Relaxed surfaces of Sr4Sb6O19 (I41/amd)

Miller indices refer to the conventional cell with roughly a = 7.4 Å, c = 31.4 Å. A slab's termination, or an adsorbate's site, needn't be the most stable one. Unless it was free, the lattice is the bulk crystal's, which may come from another functional.

A (112) slab (114 O, 36 Sb and 24 Sr atoms), relaxed in r2SCAN with the first 80 atoms held:
174
Lattice="10.4595 0 0 0 16.3573 0 0 0 30.5776" pbc="T T F"
O 9.152 2.898 12.011
O 6.537 11.077 12.011
O 1.307 2.24 12.375
O 3.922 10.418 12.375
O 0.734 4.849 12.624
O 4.496 13.027 12.624
Sb 2.597 0.737 12.68
Sr 7.848 0.729 12.655
O 7.11 4.821 12.705
Sb 2.633 8.916 12.68
Sr 7.842 8.908 12.655
O 8.579 13 12.705
O 1.265 7.526 12.967
O 3.965 15.704 12.967
O 9.152 6.776 13.319
O 6.537 14.955 13.319
Sb 0.018 3.25 13.528
Sr 5.227 3.272 13.513
Sb 5.212 11.429 13.528
Sr 0.003 11.45 13.513
O 3.922 7.86 13.685
O 1.307 16.039 13.685
O 6.58 7.159 14.053
O 9.109 15.338 14.053
O 3.367 1.581 14.326
O 6.537 1.581 14.326
O 9.708 1.581 14.326
Sb 7.845 5.671 14.326
O 1.863 9.76 14.326
O 5.982 9.76 14.326
O 9.152 9.76 14.326
Sb 7.845 13.849 14.326
O 9.109 4.182 14.599
O 6.58 12.361 14.599
O 1.307 3.481 14.967
O 3.922 11.66 14.967
Sr 0.003 8.07 15.139
Sb 5.212 8.091 15.124
Sr 5.227 16.248 15.139
Sb 0.018 16.27 15.124
O 6.537 4.565 15.333
O 9.152 12.743 15.333
O 3.965 3.816 15.685
O 1.265 11.994 15.685
O 8.579 6.52 15.947
O 7.11 14.699 15.947
Sb 2.597 2.425 15.972
Sr 7.848 2.434 15.997
O 4.496 6.493 16.028
Sb 2.633 10.604 15.972
Sr 7.842 10.612 15.997
O 0.734 14.671 16.028
O 1.307 0.923 16.277
O 3.922 9.102 16.277
O 9.152 0.264 16.641
O 6.537 8.443 16.641
Sb 5.23 4.835 16.804
Sb 0 13.013 16.804
O 3.922 1.226 16.966
O 1.307 9.405 16.966
O 6.537 0.568 17.33
O 9.152 8.746 17.33
O 5.964 3.176 17.579
Sr 2.612 7.235 17.611
Sb 7.863 7.244 17.636
O 9.725 11.355 17.579
Sr 2.618 15.414 17.611
Sb 7.827 15.422 17.636
O 1.881 3.149 17.66
O 3.349 11.328 17.66
O 6.494 5.853 17.922
O 9.195 14.032 17.922
O 3.922 5.104 18.275
O 1.307 13.283 18.275
Sb 5.248 1.578 18.484
Sr 10.456 1.6 18.469
Sr 5.233 9.778 18.469
Sb 10.441 9.756 18.484
O 9.152 6.188 18.64
O 6.537 14.367 18.64
Sr 2.674 2.202 7.779
O 1.933 6.335 7.79
Sr 2.555 10.381 7.779
O 3.297 14.514 7.79
O 1.389 0.333 8.349
O 3.841 8.512 8.349
Sr 0.006 5.242 8.545
Sr 5.223 13.421 8.545
Sb 5.201 4.953 8.651
Sb 0.029 13.131 8.651
O 6.891 2.113 8.926
O 8.798 10.292 8.926
O 4.14 0.627 8.987
O 1.09 8.805 8.987
O 1.164 3.3 9.129
O 4.066 11.479 9.129
O 4.407 3.251 9.303
Sb 2.603 7.342 9.258
O 0.823 11.43 9.303
Sb 2.627 15.521 9.258
O 8.13 2.537 9.576
O 7.559 10.715 9.576
O 6.733 5.082 9.813
O 3.958 5.905 9.797
O 8.956 13.261 9.813
O 1.272 14.084 9.797
Sr 0.071 1.482 10.125
Sr 5.159 9.661 10.125
Sb 5.283 1.626 10.23
Sb 10.407 9.805 10.23
O 1.28 6.258 10.391
O 3.95 14.437 10.391
O 9.223 5.375 10.687
O 6.466 13.554 10.687
O 1.989 0.079 10.929
O 3.241 8.258 10.929
Sr 2.505 4.103 10.993
O 9.642 8.148 11.002
Sr 2.725 12.282 10.993
O 6.047 16.326 11.002
Sb 7.815 4.032 11.078
Sb 7.875 12.21 11.078
O 6.394 2.686 11.465
O 9.295 10.865 11.465
O 3.895 1.956 11.637
O 1.334 10.134 11.637
Sb 10.454 6.507 11.865
Sb 5.235 14.686 11.865
O 1.368 5.501 19.082
O 0.748 8.073 19.148
O 3.862 13.679 19.082
O 4.482 16.252 19.148
O 7.061 8.162 19.162
O 8.629 16.34 19.162
Sb 2.646 3.999 19.257
Sb 2.584 12.178 19.257
O 3.957 8.074 19.392
O 1.273 16.252 19.392
O 3.862 2.483 19.538
O 1.368 10.661 19.538
O 6.559 1.899 19.912
O 9.13 10.077 19.912
Sb 10.403 6.509 20.099
Sb 5.287 14.687 20.099
O 1.32 2.929 20.238
O 3.91 11.108 20.238
Sr 5.412 6.487 20.432
Sr 10.278 14.666 20.432
O 9.065 2.368 20.621
O 6.625 10.547 20.621
Sb 7.859 0.745 20.799
Sb 7.831 8.923 20.799
O 3.447 4.774 20.895
O 1.782 12.953 20.895
O 9.787 4.933 21.142
O 5.902 13.112 21.142
Sr 2.45 0.817 21.242
O 9.247 7.632 21.151
Sr 2.78 8.995 21.242
O 6.442 15.81 21.151
O 1.319 6.937 21.488
O 3.91 15.115 21.488
Sb 0.042 3.245 21.69
Sb 5.188 11.424 21.69
O 6.664 8.007 21.902
O 9.025 16.186 21.902
Sb 2.491 5.678 22.303
Sb 2.739 13.857 22.303
O 0.588 1.814 22.701
O 3.832 6.864 22.725
O 4.642 9.993 22.701
O 1.398 15.043 22.725
O 1.402 4.309 22.962
O 3.827 12.487 22.962

A (116) slab (114 O, 36 Sb and 24 Sr atoms), relaxed in r2SCAN with the first 58 atoms held:
174
Lattice="10.4595 0 0 0 22.0537 0 0 0 25.0662" pbc="T T F"
O 1.307 1.793 11.428
O 4.478 1.793 11.428
O 8.596 1.793 11.428
O 1.881 5.416 11.436
O 5.964 5.477 11.375
Sb 5.23 7.306 11.428
O 8.579 9.197 11.42
Sr 0.003 10.944 11.394
Sb 5.212 10.971 11.391
O 1.863 12.82 11.428
O 5.982 12.82 11.428
O 9.152 12.82 11.428
O 8.579 16.443 11.436
O 4.496 16.504 11.375
Sb 5.23 18.333 11.428
O 1.881 20.224 11.42
Sb 5.248 21.997 11.391
Sr 10.456 21.971 11.394
Sb 5.248 3.642 11.465
Sr 10.456 3.668 11.461
O 4.496 9.136 11.48
Sr 0.003 14.695 11.461
Sb 5.212 14.669 11.465
O 5.964 20.163 11.48
O 3.88 3.994 12.84
O 6.58 15.021 12.84
O 6.537 0.328 12.875
O 6.537 3.202 12.854
O 3.922 6.886 12.863
O 6.494 7.714 12.885
O 6.537 10.603 12.904
O 3.922 11.355 12.875
O 3.922 14.229 12.854
O 6.537 17.913 12.863
O 3.965 18.741 12.885
O 3.922 21.63 12.904
Sr 2.612 9.089 13.228
Sr 7.848 20.115 13.228
Sr 2.618 1.803 13.303
Sb 7.827 1.808 13.277
Sb 2.615 5.446 13.266
Sb 7.863 9.085 13.254
Sb 2.633 12.834 13.277
Sr 7.842 12.83 13.303
Sb 7.845 16.473 13.266
Sb 2.597 20.111 13.254
O 9.152 0.289 13.627
O 9.195 3.178 13.646
O 1.307 11.316 13.627
O 1.265 14.205 13.646
O 1.307 4.006 13.668
O 1.35 6.898 13.691
O 9.152 7.69 13.677
O 9.152 10.564 13.656
O 9.152 15.033 13.668
O 9.109 17.925 13.691
O 1.307 18.717 13.677
O 1.307 21.591 13.656
O 0.391 8.972 7.191
O 10.069 19.999 7.191
O 9.983 5.671 7.373
O 0.477 16.698 7.373
O 0.783 1.829 7.57
O 9.676 12.855 7.57
O 7.272 2.046 7.731
Sr 5.359 3.666 7.688
O 6.425 5.613 7.678
Sb 0.042 10.993 7.737
O 3.187 13.073 7.731
Sr 5.101 14.693 7.688
O 4.035 16.64 7.678
Sb 10.418 22.02 7.737
Sb 10.437 3.666 7.804
O 3.409 5.456 7.775
Sr 5.184 7.522 7.803
O 7.219 8.973 7.783
Sb 0.022 14.693 7.804
O 7.051 16.483 7.775
Sr 5.275 18.549 7.803
O 3.241 19.999 7.783
Sb 0.056 7.353 8.114
Sb 10.404 18.38 8.114
O 9.192 0.381 9.195
O 1.304 4.092 9.18
O 9.211 10.547 9.153
O 1.267 11.408 9.195
O 9.155 15.119 9.18
O 1.248 21.574 9.153
O 9.178 3.378 9.281
O 1.491 7.045 9.275
O 1.281 14.405 9.281
O 8.968 18.072 9.275
O 9.154 7.612 9.401
O 1.306 18.639 9.401
Sb 7.768 1.777 9.534
Sb 2.692 12.804 9.534
Sr 2.641 1.76 9.58
Sb 2.723 5.494 9.566
Sr 7.718 5.525 9.559
Sb 7.797 9.151 9.568
Sr 7.818 12.786 9.58
Sb 7.737 16.521 9.566
Sr 2.742 16.552 9.559
Sb 2.662 20.178 9.568
O 6.515 0.368 9.983
O 6.529 3.295 9.99
O 3.942 3.942 9.962
O 4.005 6.912 9.98
O 6.525 7.698 10.02
O 6.589 10.643 10.015
O 3.945 11.395 9.983
O 3.931 14.322 9.99
O 6.518 14.968 9.962
O 6.454 17.939 9.98
O 3.935 18.725 10.02
O 3.87 21.67 10.015
O 0.8 1.75 15.023
O 7.044 9.1 15.028
O 9.659 12.777 15.023
O 3.415 20.127 15.028
O 7.06 1.758 15.093
Sb 0.014 3.549 15.12
O 3.466 5.386 15.08
Sr 5.333 7.164 15.128
Sb 10.43 7.293 15.074
O 0.772 9.119 15.087
O 3.399 12.785 15.093
Sb 10.446 14.576 15.12
O 6.993 16.413 15.08
Sr 5.126 18.191 15.128
Sb 0.03 18.32 15.074
O 9.687 20.146 15.087
Sb 10.408 10.954 15.163
Sb 0.051 21.981 15.163
O 9.811 5.424 15.293
O 3.87 8.987 15.258
O 0.649 16.451 15.293
O 6.59 20.013 15.258
Sr 5.211 10.885 15.521
Sr 5.248 21.912 15.521
O 9.252 3.144 16.541
O 9.099 10.407 16.506
O 1.208 14.171 16.541
O 1.36 21.434 16.506
O 9.223 0.354 16.578
O 1.403 3.944 16.571
O 1.306 6.967 16.581
O 1.237 11.381 16.578
O 9.056 14.971 16.571
O 9.153 17.994 16.581
Sb 2.474 5.492 16.703
O 9.337 7.674 16.678
Sb 7.986 16.519 16.703
O 1.122 18.7 16.678
Sb 7.82 8.926 16.804
Sb 2.639 19.952 16.804
Sb 7.818 1.765 16.887
Sb 2.641 12.791 16.887
O 6.859 7.255 17.088
Sr 2.516 9.204 17.14
O 3.6 18.282 17.088
Sr 7.944 20.23 17.14
O 6.756 0.297 17.446
Sr 8.224 5.277 17.385
O 3.703 11.324 17.446
Sr 2.235 16.304 17.385
O 3.854 6.72 17.525
O 6.605 17.746 17.525
O 6.566 10.056 17.603
O 3.894 21.082 17.603
O 7.096 3.192 17.868
O 3.364 14.219 17.868
O 3.449 5.427 18.355
O 7.011 16.453 18.355

A (116) slab (114 O, 36 Sb and 24 Sr atoms), relaxed in r2SCAN with the first 58 atoms held:
174
Lattice="10.4595 0 0 0 22.0537 0 0 0 25.0662" pbc="T T F"
O 1.307 1.793 11.428
O 4.478 1.793 11.428
O 8.596 1.793 11.428
O 1.881 5.416 11.436
O 5.964 5.477 11.375
Sb 5.23 7.306 11.428
O 8.579 9.197 11.42
Sr 0.003 10.944 11.394
Sb 5.212 10.971 11.391
O 1.863 12.82 11.428
O 5.982 12.82 11.428
O 9.152 12.82 11.428
O 8.579 16.443 11.436
O 4.496 16.504 11.375
Sb 5.23 18.333 11.428
O 1.881 20.224 11.42
Sb 5.248 21.997 11.391
Sr 10.456 21.971 11.394
Sb 5.248 3.642 11.465
Sr 10.456 3.668 11.461
O 4.496 9.136 11.48
Sr 0.003 14.695 11.461
Sb 5.212 14.669 11.465
O 5.964 20.163 11.48
O 3.88 3.994 12.84
O 6.58 15.021 12.84
O 6.537 0.328 12.875
O 6.537 3.202 12.854
O 3.922 6.886 12.863
O 6.494 7.714 12.885
O 6.537 10.603 12.904
O 3.922 11.355 12.875
O 3.922 14.229 12.854
O 6.537 17.913 12.863
O 3.965 18.741 12.885
O 3.922 21.63 12.904
Sr 2.612 9.089 13.228
Sr 7.848 20.115 13.228
Sr 2.618 1.803 13.303
Sb 7.827 1.808 13.277
Sb 2.615 5.446 13.266
Sb 7.863 9.085 13.254
Sb 2.633 12.834 13.277
Sr 7.842 12.83 13.303
Sb 7.845 16.473 13.266
Sb 2.597 20.111 13.254
O 9.152 0.289 13.627
O 9.195 3.178 13.646
O 1.307 11.316 13.627
O 1.265 14.205 13.646
O 1.307 4.006 13.668
O 1.35 6.898 13.691
O 9.152 7.69 13.677
O 9.152 10.564 13.656
O 9.152 15.033 13.668
O 9.109 17.925 13.691
O 1.307 18.717 13.677
O 1.307 21.591 13.656
O 0.389 8.933 7.18
O 10.07 19.96 7.18
O 9.933 5.663 7.421
O 0.526 16.689 7.421
O 0.834 1.841 7.636
O 9.625 12.868 7.636
O 7.278 2.048 7.729
Sr 5.354 3.664 7.688
O 6.416 5.612 7.673
Sb 0.047 11.001 7.715
O 3.181 13.075 7.729
Sr 5.106 14.69 7.688
O 4.043 16.639 7.673
Sb 10.412 22.028 7.715
Sb 10.436 3.652 7.815
O 3.407 5.453 7.775
Sr 5.179 7.524 7.803
O 7.215 8.967 7.782
Sb 0.024 14.679 7.815
O 7.053 16.48 7.775
Sr 5.281 18.55 7.803
O 3.244 19.994 7.782
Sb 0.051 7.344 8.126
Sb 10.408 18.371 8.126
O 9.218 10.539 9.139
O 1.242 21.566 9.139
O 9.198 0.388 9.193
O 1.298 4.104 9.184
O 1.262 11.415 9.193
O 9.162 15.131 9.184
O 9.176 3.374 9.289
O 1.496 7.045 9.275
O 1.284 14.401 9.289
O 8.964 18.072 9.275
O 9.152 7.611 9.411
O 1.308 18.638 9.411
Sb 7.77 1.773 9.534
Sr 7.716 5.524 9.549
Sb 2.689 12.8 9.534
Sr 2.743 16.551 9.549
Sr 2.643 1.757 9.581
Sb 2.724 5.493 9.567
Sb 7.8 9.152 9.565
Sr 7.817 12.784 9.581
Sb 7.735 16.52 9.567
Sb 2.66 20.179 9.565
O 6.515 0.366 9.982
O 6.527 3.291 9.988
O 3.941 3.941 9.963
O 4.005 6.913 9.981
O 6.525 7.699 10.02
O 6.59 10.643 10.015
O 3.945 11.393 9.982
O 3.932 14.318 9.988
O 6.518 14.968 9.963
O 6.455 17.939 9.981
O 3.935 18.726 10.02
O 3.869 21.67 10.015
O 0.8 1.75 15.024
O 7.044 9.1 15.028
O 9.66 12.777 15.024
O 3.415 20.126 15.028
O 7.06 1.758 15.094
Sb 0.014 3.549 15.119
O 3.466 5.386 15.081
Sr 5.334 7.163 15.127
Sb 10.429 7.293 15.074
O 0.773 9.119 15.087
O 3.399 12.785 15.094
Sb 10.446 14.576 15.119
O 6.993 16.413 15.081
Sr 5.125 18.19 15.127
Sb 0.03 18.32 15.074
O 9.686 20.146 15.087
Sb 10.408 10.953 15.162
Sb 0.052 21.98 15.162
O 9.811 5.424 15.294
O 3.871 8.987 15.259
O 0.649 16.45 15.294
O 6.589 20.013 15.259
Sr 5.213 10.885 15.52
Sr 5.247 21.912 15.52
O 9.251 3.144 16.542
O 9.1 10.406 16.506
O 1.209 14.171 16.542
O 1.36 21.432 16.506
O 9.224 0.353 16.578
O 1.402 3.944 16.572
O 1.306 6.967 16.581
O 1.236 11.38 16.578
O 9.057 14.971 16.572
O 9.154 17.994 16.581
Sb 2.473 5.492 16.703
O 9.338 7.674 16.678
Sb 7.986 16.518 16.703
O 1.122 18.7 16.678
Sb 7.819 8.925 16.804
Sb 2.64 19.952 16.804
Sb 7.821 1.763 16.885
Sb 2.638 12.79 16.885
O 6.86 7.254 17.087
Sr 2.516 9.202 17.139
O 3.6 18.281 17.087
Sr 7.943 20.228 17.139
O 6.757 0.298 17.445
Sr 8.226 5.28 17.384
O 3.703 11.324 17.445
Sr 2.234 16.307 17.384
O 3.853 6.72 17.525
O 6.606 17.746 17.525
O 6.567 10.057 17.603
O 3.893 21.083 17.603
O 7.099 3.19 17.871
O 3.36 14.216 17.871
O 3.449 5.426 18.355
O 7.011 16.453 18.355

A (112) slab (114 O, 36 Sb and 24 Sr atoms), relaxed in r2SCAN:
174
Lattice="10.4595 0 0 0 16.3573 0 0 0 31.8162" pbc="T T F"
O 9.747 10.924 7.429
O 9.123 5.956 8.636
O 3.907 3.361 8.696
Sb 0.067 9.857 8.71
O 1.357 5.458 8.8
O 0.615 8.067 8.854
O 4.247 14.041 9.03
O 6.931 15.036 9.043
Sr 7.986 3.945 9.166
Sr 7.796 12.114 9.165
Sb 2.851 12.401 9.286
O 6.973 8.28 9.37
Sb 2.441 4.101 9.491
O 8.119 15.749 9.521
O 1.405 10.79 9.687
O 6.563 1.845 9.912
Sb 10.367 6.462 9.926
Sr 5.223 6.834 10.049
O 9.17 10.131 10.046
Sr 0.051 14.955 10.181
O 4.097 11.306 10.254
O 1.353 2.815 10.374
Sb 5.35 14.769 10.397
O 9.21 2.108 10.618
O 6.513 4.976 10.679
O 9.247 13.109 10.706
O 6.682 10.594 10.773
O 9.715 4.764 10.936
Sb 7.808 8.928 10.912
O 1.923 13.224 10.868
Sb 7.718 0.831 10.997
O 3.398 4.924 10.961
O 6.107 13.107 11.026
O 9.156 7.485 11.166
O 1.306 6.709 11.33
Sr 5.263 3.226 11.454
O 3.86 15.129 11.593
O 6.44 15.775 11.638
Sb 10.427 3.17 11.786
Sr 0.01 11.425 11.754
Sb 5.282 11.43 11.801
O 6.507 7.865 12.01
O 9.13 16.08 11.96
O 3.908 7.192 12.289
O 1.21 15.34 12.335
Sr 7.798 5.722 12.465
O 7.092 1.77 12.592
Sb 2.539 5.797 12.559
O 4.494 9.847 12.649
O 8.562 9.8 12.582
Sr 7.97 13.879 12.554
Sb 2.622 13.994 12.609
O 0.727 1.632 12.724
O 1.298 4.241 12.86
O 3.944 12.501 12.851
O 9.12 3.565 13.277
O 6.552 11.809 13.325
Sb 5.208 8.161 13.435
Sb 10.403 0 13.478
O 3.876 4.584 13.555
O 1.315 12.754 13.56
O 6.5 3.926 13.917
O 9.193 12.053 13.927
Sr 2.625 2.41 14.242
O 1.798 6.549 14.22
O 5.932 6.509 14.199
Sr 2.628 10.595 14.235
O 9.709 14.67 14.202
Sb 7.76 2.414 14.288
Sb 7.87 10.552 14.258
O 3.326 14.693 14.3
O 9.128 1.001 14.578
O 6.461 9.204 14.559
O 1.255 0.253 14.945
O 3.892 8.452 14.891
Sb 5.2 4.908 15.062
Sr 10.419 4.93 15.067
Sr 5.25 13.148 15.104
Sb 10.443 13.084 15.106
O 6.468 1.376 15.29
O 9.153 9.525 15.29
O 1.352 8.861 15.64
O 3.814 0.662 15.69
O 1.279 3.253 15.908
O 4.437 3.253 15.908
O 8.56 3.253 15.908
Sb 2.577 7.34 15.874
O 0.768 11.432 15.908
O 3.941 11.432 15.908
O 7.135 11.432 15.908
Sb 2.577 15.524 15.942
O 3.814 5.844 16.126
O 1.352 14.003 16.176
O 6.468 5.131 16.526
O 9.153 13.339 16.526
Sr 10.419 1.577 16.749
Sr 5.25 9.716 16.712
Sb 10.443 9.78 16.71
Sb 5.2 1.599 16.754
O 1.255 6.253 16.871
O 3.892 14.412 16.925
O 9.128 5.506 17.238
O 6.461 13.66 17.258
Sb 7.76 4.092 17.528
O 3.326 8.171 17.516
Sr 2.625 4.097 17.574
O 9.709 8.194 17.615
Sr 2.628 12.269 17.581
Sb 7.87 12.312 17.558
O 1.798 16.315 17.596
O 5.932 16.355 17.617
O 6.5 2.581 17.899
O 9.193 10.811 17.889
O 3.876 1.923 18.262
Sb 10.403 6.507 18.338
O 1.315 10.11 18.256
Sb 5.208 14.703 18.381
O 9.12 2.942 18.539
O 6.552 11.055 18.491
O 1.298 2.265 18.957
O 3.944 10.363 18.966
O 0.727 4.875 19.093
O 7.092 4.736 19.224
Sb 2.622 8.87 19.208
O 4.494 13.017 19.168
O 8.562 13.063 19.234
Sb 2.539 0.71 19.258
Sr 7.97 8.985 19.263
Sr 7.798 0.785 19.351
O 1.21 7.524 19.481
O 3.908 15.672 19.528
O 6.507 14.999 19.807
O 9.13 6.784 19.856
Sb 10.427 3.336 20.03
Sb 5.282 11.434 20.015
Sr 0.01 11.439 20.062
O 6.44 7.089 20.178
O 3.86 7.735 20.223
Sr 5.263 3.281 20.363
O 1.306 16.154 20.486
O 9.156 15.378 20.65
Sb 7.718 5.676 20.819
O 6.107 9.757 20.79
O 3.398 1.582 20.855
O 9.715 1.742 20.88
O 1.923 9.64 20.949
Sb 7.808 13.936 20.904
O 6.682 12.27 21.043
O 6.513 1.53 21.137
O 9.247 9.755 21.11
O 9.21 4.398 21.198
O 1.353 3.692 21.443
Sb 5.35 8.095 21.419
Sr 0.051 7.909 21.635
O 4.097 11.558 21.562
O 9.17 12.733 21.77
Sr 5.223 16.03 21.768
Sb 10.367 0.044 21.891
O 6.563 4.661 21.904
O 1.405 12.073 22.129
Sb 2.441 2.405 22.325
O 8.119 7.115 22.295
O 6.973 14.584 22.446
Sb 2.851 10.463 22.53
Sr 7.986 2.561 22.65
Sr 7.796 10.75 22.651
O 6.931 7.828 22.774
O 4.247 8.823 22.786
O 1.357 1.049 23.017
O 0.615 14.797 22.962
O 3.907 3.145 23.12
Sb 0.067 13.007 23.106
O 9.123 0.551 23.18
O 9.747 11.939 24.387
